ZrNi4Au4 (I4/mmm)

ZrNi4Au4 was derived from ZrPd4Au4 (I4/mmm; itself a constructed crystal) by replacing Pd by Ni.

How was it computed?
We optimised the atoms and lattice with plane-wave r2SCAN in VASP, keeping the symmetry. For comparison we relaxed it with PBEsol (VASP) and the machine-learned potential PET-OMat-S.

Computing times, on virtual CPUs of a shared Intel Xeon server
Method | k-points | One run
r2SCAN (VASP) | 9×9×9 | not given
r2SCAN (GPAW) | 9×9×9 | 7.6 min on 8 CPUs
PBEsol (VASP) | 9×9×9 | not given
PET-OMat-S | n/a | under 1 s on 1 CPU
One run is the wall time to compute the 9-atom cell from scratch, at fixed geometry with those k-points, plus any analysis of its bands, orbitals and charges, which differs between methods.

The properties listed below are for a state with no moment on Ni. The density of states is a broadened average over interpolated bands, and can be 20% or more from the value at the Fermi level itself.

What does the calculation predict?
Property | Method and value
Formation energy (eV/atom) | r2SCAN gives −0.092, PBEsol gives −0.139, PET-OMat-S gives −0.125
Volume per atom (Å³) | r2SCAN gives 14.77, PBEsol gives 14.45, PET-OMat-S gives 15.07
Bulk modulus (GPa) | PET-OMat-S gives 163
Density of states at E_F (states/eV per atom) | r2SCAN gives 0.50, PBEsol gives 0.53

It has no band gap in r2SCAN, and the states at the Fermi level are mainly Ni d.

What is known of its stability?
At 0 K, PET-OMat-S finds no imaginary vibration in a supercell of 72 atoms.

Where are the atoms?
The crystal is tetragonal (I4/mmm). Its primitive cell in POSCAR format:
ZrNi4Au4
1.0
-4.0417 4.0417 2.0348
4.0417 -4.0417 2.0348
4.0417 4.0417 -2.0348
Zr Ni Au
1 4 4
Direct
0 0 0
0 0.3433 0.3433
0 0.6567 0.6567
0.3433 0 0.3433
0.6567 0 0.6567
0.3283 0.3283 0.6567
0.6717 0.6717 0.3433
0.3283 0.6717 0
0.6717 0.3283 0